Relaxed structures: I4/mcm Ta5Si3(211) on P4/nmm Ba2OTe(001)

2 cells of Ta5Si3(211) on 6 of Ba2OTe(001), with [01-1] along [120]; the film is strained by +1.5% and +0.2% in the plane and −0.5% along its normal. The learned potential PET-MAD placed the film on the substrate, for up to three pairs of terminations. DFT then relaxed up to 6 Å on each side of the interface, with the rest of the substrate held and the rest of the film rigid, and the same atoms of each slab alone.

The interface (48 Ba, 24 O, 48 Si, 80 Ta and 24 Te atoms), relaxed in r2SCAN+rVV10:
224
Lattice="5.0417 10.0835 0 -10.0835 10.0835 0 0 0 46.08" pbc="T T F"
Ba 0.003 2.524 7.112
Ba -5.038 7.565 7.112
Ba 0.003 7.565 7.112
Ba -5.038 12.607 7.112
Ba 0.003 12.607 7.112
Ba -5.038 17.649 7.112
Te -2.519 5.045 7.434
Te 2.523 5.045 7.434
Te -7.561 10.087 7.434
Te -2.519 10.087 7.434
Te 2.523 10.087 7.434
Te -2.519 15.128 7.434
O 0.005 2.526 9.492
O -5.037 7.567 9.492
O 0.005 7.567 9.492
O -5.037 12.609 9.492
O 0.005 12.609 9.492
O -5.037 17.651 9.492
Ba -0.006 5.042 10.398
Ba -2.528 7.563 10.394
Ba 2.514 7.563 10.394
Ba -5.048 10.083 10.398
Ba -0.006 10.083 10.398
Ba 5.036 10.083 10.398
Ba -7.57 12.605 10.394
Ba -2.528 12.605 10.394
Ba 2.514 12.605 10.394
Ba -5.048 15.125 10.398
Ba -0.006 15.125 10.398
Ba -2.528 17.646 10.394
O -2.521 5.042 11.275
O 2.521 5.042 11.275
O -7.563 10.084 11.275
O -2.521 10.084 11.275
O 2.521 10.084 11.275
O -2.521 15.125 11.275
Te 0 2.521 13.36
Te -5.042 7.563 13.36
Te 0 7.563 13.36
Te -5.042 12.604 13.36
Te 0 12.604 13.36
Te -5.042 17.646 13.36
Ba -2.521 5.042 13.714
Ba 2.521 5.042 13.714
Ba -7.563 10.084 13.714
Ba -2.521 10.084 13.714
Ba 2.521 10.084 13.714
Ba -2.521 15.125 13.714
Ba 0 2.521 17.028
Ba -5.042 7.563 17.028
Ba 0 7.563 17.028
Ba -5.042 12.604 17.028
Ba 0 12.604 17.028
Ba -5.042 17.646 17.028
Te -2.521 5.042 17.382
Te 2.521 5.042 17.382
Te -7.563 10.084 17.382
Te -2.521 10.084 17.382
Te 2.521 10.084 17.382
Te -2.521 15.125 17.382
O 0 2.521 19.467
O -5.042 7.563 19.467
O 0 7.563 19.467
O -5.042 12.604 19.467
O 0 12.604 19.467
O -5.042 17.646 19.467
Ba -5.067 5.069 20.283
Ba -7.546 7.613 20.331
Ba 2.515 7.578 20.295
Ba -4.974 10.042 20.329
Ba -7.563 12.625 20.27
Ba 2.515 12.555 20.293
Ba -4.975 15.163 20.302
Ba -0.011 5.045 20.381
Ba -2.525 7.506 20.387
Ba -0.063 10.027 20.428
Ba 5.034 10.076 20.378
Ba -2.515 12.578 20.509
O -2.579 4.922 21.237
O -7.488 15.086 21.162
O -2.479 15.106 21.238
O 2.457 10.104 21.259
O -7.479 10.172 21.265
O -2.564 10.045 21.354
Te -5.049 7.532 23.068
Te -4.974 17.793 23.08
Te -0.027 2.451 23.23
Te -0.005 7.442 23.175
Ba -7.419 15.391 23.576
Ba -2.624 4.954 23.694
Ba 2.54 9.873 23.731
Ba -7.463 10.102 23.652
Ba -2.523 15.524 23.691
Te -0.341 12.203 23.845
Ba -2.601 9.627 23.886
Te -4.633 12.839 23.918
Ta 0.089 2.551 26.052
Ta -2.456 12.677 26.065
Si -0.189 14.192 26.145
Si -7.786 13.916 26.222
Ta 0.285 11.13 26.642
Si -2.14 6.328 26.713
Si -4.689 11.203 26.661
Si 2.905 11.355 26.687
Si -4.669 16.36 26.659
Ta -7.303 11.139 26.762
Ta -5.219 13.805 26.954
Ta -2.796 3.806 27.217
Ta 0.195 5.165 27.232
Ta -2.343 15.268 27.257
Ta -0.631 8.398 27.434
Ta -8.227 8.388 27.494
Ta -7.145 15.936 27.845
Ta -4.639 5.953 27.882
Ta 0.024 0.479 27.999
Ta 2.071 9.193 28.046
Ta -2.487 10.595 27.961
Ta -5.482 9.161 28.078
Si -5.651 18.08 28.14
Si -3.084 8.037 28.194
Ta -0.531 12.933 28.358
Ta -8.078 12.904 28.494
Si -0.647 3.236 28.706
Si -3.206 13.308 28.67
Si -6.81 7.11 29.232
Si 0.766 7.124 29.202
Si -0.129 10.511 29.199
Ta -5.341 11.799 29.22
Ta 2.207 11.827 29.219
Ta -1.71 5.985 29.327
Si -7.706 10.48 29.256
Ta -4.249 16.038 29.318
Si -3.803 4.345 29.763
Si -6.302 14.417 29.776
Ta -1.383 14.705 30.048
Ta 1.149 4.651 30.057
Si -3.892 9.725 30.059
Si 3.656 9.712 30.061
Ta 3.138 7.14 30.441
Ta -1.525 8.632 30.415
Ta -4.059 18.676 30.387
Ta -4.428 7.163 30.466
Ta 0.171 1.683 30.685
Ta -2.345 11.781 30.664
Ta -6.293 9.327 31.109
Ta 1.264 9.335 31.093
Ta -1.687 3.889 31.329
Ta -4.201 13.97 31.332
Ta -7.166 12.455 31.364
Ta 0.386 12.465 31.365
Ta 0.281 6.364 31.732
Si -4.761 11.408 31.729
Si 2.802 11.408 31.729
Ta -2.24 16.447 31.732
Si -2.351 6.656 32.008
Si -4.872 16.74 32.008
Ta -4.477 5.105 32.505
Ta -6.998 15.189 32.505
Si 0.694 3.88 32.553
Ta -3.375 9.34 32.616
Ta 4.188 9.34 32.616
Si -8.548 10.568 32.571
Si -0.986 10.568 32.571
Si -1.827 13.964 32.553
Si -5.505 7.791 33.117
Si 2.058 7.791 33.117
Ta -0.574 8.081 33.39
Si -5.615 13.123 33.394
Si 1.947 13.123 33.394
Ta -3.095 18.165 33.39
Ta -0.69 1.979 33.75
Ta -6.171 10.544 33.772
Ta 1.392 10.544 33.772
Ta -3.211 12.062 33.75
Ta -1.54 5.117 33.998
Ta -4.061 15.2 33.998
Ta -8.026 12.754 34.419
Ta -0.464 12.754 34.419
Ta 1.237 5.813 34.706
Ta -3.422 7.295 34.669
Ta -1.284 15.897 34.706
Ta -5.943 17.379 34.669
Si -3.949 4.736 35.05
Ta -9.023 9.792 35.05
Ta -1.46 9.792 35.05
Si -6.47 14.82 35.05
Si -4.076 10.107 35.356
Si 3.487 10.107 35.356
Ta -6.15 8.489 35.808
Ta 1.412 8.489 35.808
Ta -2.55 2.625 35.9
Si -0.191 3.944 35.913
Si -1.051 7.349 35.915
Ta -5.071 12.709 35.9
Si -2.712 14.028 35.913
Si -3.572 17.432 35.915
Si -7.194 11.164 36.353
Si 0.368 11.164 36.353
Ta 0.233 1.501 36.687
Ta -2.288 11.584 36.687
Si -4.751 6.432 36.915
Si 2.811 6.432 36.915
Ta -2.366 5.301 37.047
Ta -4.887 15.385 37.047
Ta -7.864 13.926 37.097
Ta -0.301 13.926 37.097
Ta -3.213 8.543 37.271
Ta -5.733 18.626 37.271
Ta 0.363 6.029 37.641
Ta -2.158 16.113 37.641
Ta -8.033 9.262 37.9
Ta -0.47 9.262 37.9
Ta -5.109 10.687 37.933
Ta 2.454 10.687 37.933
Ta -0.561 3.278 38.418
Ta -3.082 13.362 38.418
Si -3.163 3.194 38.524
Si -5.704 8.14 38.455
Si 1.858 8.14 38.455
Si -5.684 13.277 38.524
Ta -7.933 11.857 38.864
Ta -0.37 11.857 38.864
Si -0.119 0.448 39.031
Si -2.64 10.532 39.031

The strained slab of I4/mcm Ta5Si3(211) alone (48 Si and 80 Ta atoms), relaxed in r2SCAN+rVV10:
128
Lattice="5.0417 10.0835 0 -10.0835 10.0835 0 0 0 26.88" pbc="T T F"
Si -7.771 14.001 6.95
Si -0.209 14.001 6.95
Ta 0.096 2.551 7.104
Ta -2.425 12.634 7.104
Si -2.148 6.259 7.54
Si -4.662 11.266 7.466
Si 2.901 11.266 7.466
Si -4.669 16.342 7.54
Ta -7.262 11.104 7.604
Ta 0.3 11.104 7.604
Ta -2.799 3.743 8.033
Ta -5.32 13.826 8.033
Ta 0.171 5.155 8.103
Ta -2.35 15.239 8.103
Ta -8.234 8.38 8.366
Ta -0.671 8.38 8.366
Ta -4.641 5.861 8.727
Ta 2.922 5.861 8.727
Ta 0.016 0.484 8.895
Ta -5.499 9.178 8.918
Ta 2.064 9.178 8.918
Ta -2.505 10.567 8.895
Si -3.125 7.982 9.04
Si -5.646 18.066 9.04
Ta -8.103 12.904 9.297
Ta -0.54 12.904 9.297
Si -0.677 3.255 9.62
Si -3.198 13.339 9.62
Si -6.801 7.101 10.085
Si 0.761 7.101 10.085
Si -7.704 10.489 10.119
Si -0.141 10.489 10.118
Ta -5.347 11.789 10.084
Ta 2.216 11.789 10.084
Ta -1.719 5.956 10.2
Ta -4.24 16.039 10.2
Si -3.782 4.309 10.633
Si -6.303 14.393 10.633
Ta 1.161 4.628 10.937
Si -3.913 9.698 10.943
Si 3.65 9.698 10.943
Ta -1.36 14.711 10.937
Ta -4.43 7.135 11.331
Ta 3.133 7.135 11.331
Ta -1.544 8.599 11.283
Ta -4.065 18.682 11.283
Ta 0.168 1.679 11.572
Ta -2.353 11.762 11.572
Ta -6.302 9.315 11.979
Ta 1.261 9.315 11.979
Ta -1.693 3.881 12.219
Ta -7.174 12.447 12.246
Ta 0.388 12.447 12.246
Ta -4.214 13.965 12.219
Ta 0.276 6.349 12.612
Si -4.766 11.393 12.609
Si 2.797 11.393 12.609
Ta -2.245 16.432 12.612
Si -2.356 6.641 12.889
Si -4.877 16.725 12.889
Si 0.689 3.865 13.434
Ta -4.482 5.09 13.386
Si -1.832 13.949 13.434
Ta -7.003 15.174 13.386
Ta -3.38 9.325 13.497
Ta 4.182 9.325 13.497
Si -8.553 10.553 13.452
Si -0.991 10.553 13.452
Si -5.51 7.777 13.998
Si 2.053 7.777 13.998
Ta -0.579 8.067 14.27
Si -5.621 13.108 14.275
Si 1.942 13.108 14.275
Ta -3.1 18.15 14.27
Ta -0.695 1.964 14.631
Ta -3.216 12.047 14.631
Ta -6.176 10.53 14.653
Ta 1.387 10.53 14.653
Ta -1.545 5.102 14.879
Ta -4.066 15.185 14.879
Ta -8.031 12.739 15.3
Ta -0.469 12.739 15.3
Ta -3.427 7.281 15.55
Ta -5.948 17.364 15.55
Ta 1.232 5.799 15.587
Ta -1.289 15.882 15.587
Si -3.954 4.722 15.93
Ta -9.028 9.777 15.931
Ta -1.465 9.777 15.931
Si -6.475 14.805 15.93
Si -4.081 10.092 16.237
Si 3.482 10.092 16.237
Ta -6.155 8.474 16.689
Ta 1.407 8.474 16.689
Ta -2.555 2.611 16.781
Si -0.197 3.93 16.793
Si -1.056 7.334 16.796
Ta -5.076 12.694 16.781
Si -2.717 14.013 16.793
Si -3.577 17.417 16.796
Si -7.199 11.15 17.234
Si 0.363 11.15 17.234
Ta 0.228 1.486 17.568
Ta -2.293 11.57 17.568
Si -4.756 6.417 17.796
Si 2.806 6.417 17.796
Ta -2.371 5.286 17.927
Ta -4.892 15.37 17.927
Ta -7.869 13.911 17.978
Ta -0.306 13.911 17.978
Ta -3.218 8.528 18.151
Ta -5.739 18.612 18.151
Ta 0.357 6.014 18.522
Ta -2.164 16.098 18.522
Ta -8.038 9.248 18.78
Ta -0.475 9.248 18.78
Ta -5.114 10.673 18.814
Ta 2.449 10.673 18.814
Ta -0.566 3.263 19.299
Si -5.709 8.125 19.336
Si 1.853 8.125 19.336
Ta -3.087 13.347 19.299
Si -3.169 3.179 19.405
Si -5.689 13.263 19.405
Ta -7.938 11.842 19.745
Ta -0.375 11.842 19.745
Si -0.125 0.434 19.912
Si -2.646 10.517 19.912
